Relaxed structures from a DFT study of gaseous TeCl(NHMe); name: chloro(methylamido)tellurium

They can include metastable forms and fragments. An ion may have rearranged or come apart. Learned potentials proposed many of the starting structures.

The neutral form of TeCl(NHMe) (1 C, 1 Cl, 4 H, 1 N and 1 Te atoms, singlet), relaxed in ωB97X-D3(BJ):
8
pbc="F F F"
Te 0.059 -1.806 1.042
Cl -0.786 -0.471 2.788
C -0.209 0.496 -0.816
N 0.727 -0.427 -0.18
H 0.308 1.047 -1.606
H -0.644 1.213 -0.111
H -1.02 -0.076 -1.269
H 1.566 0.025 0.152

The cation of TeCl(NHMe) (1 C, 1 Cl, 4 H, 1 N and 1 Te atoms, charge +1, doublet), relaxed in ωB97X-D3(BJ):
8
pbc="F F F"
Te 0.603 -1.449 1.507
Cl -1.454 -0.754 2.095
C -0.222 0.557 -0.641
N 0.784 -0.342 -0.069
H 0.152 0.914 -1.599
H -0.397 1.408 0.02
H -1.161 0.024 -0.799
H 1.695 -0.357 -0.513

The anion of TeCl(NHMe) (1 C, 1 Cl, 4 H, 1 N and 1 Te atoms, charge -1, doublet), relaxed in ωB97X-D3(BJ):
8
pbc="F F F"
Te 0.177 1.742 0.632
Cl 1.937 3.905 0.919
C -0.131 -1.221 -0.138
N -0.789 0.067 -0.098
H -0.86 -2.043 -0.213
H 0.583 -1.332 -0.969
H 0.431 -1.356 0.79
H -1.348 0.237 -0.923

The neutral form of Te(NHMe) (1 C, 4 H, 1 N and 1 Te atoms, doublet), relaxed in ωB97X-D3(BJ):
7
pbc="F F F"
Te 0.015 -0.376 2.389
C -0.24 0.335 -0.554
N 0.338 -0.523 0.462
H -1.109 0.844 -0.137
H 0.471 1.095 -0.899
H -0.565 -0.255 -1.417
H 1.089 -1.12 0.156

The cation of Te(NHMe) (1 C, 4 H, 1 N and 1 Te atoms, charge +1, singlet), relaxed in ωB97X-D3(BJ):
7
pbc="F F F"
Te 2.26 -0.578 0.497
C -0.47 0.306 -0.425
N 0.381 -0.371 0.557
H -1.198 -0.409 -0.816
H 0.143 0.695 -1.235
H -1.001 1.123 0.069
H -0.114 -0.766 1.353

The anion of Te(NHMe) (1 C, 4 H, 1 N and 1 Te atoms, charge -1, singlet), relaxed in ωB97X-D3(BJ):
7
pbc="F F F"
Te 0.334 -0.083 2.36
C -0.265 0.286 -0.532
N 0.082 -0.78 0.392
H -1.245 0.688 -0.258
H 0.439 1.137 -0.531
H -0.335 -0.104 -1.56
H 0.989 -1.144 0.129
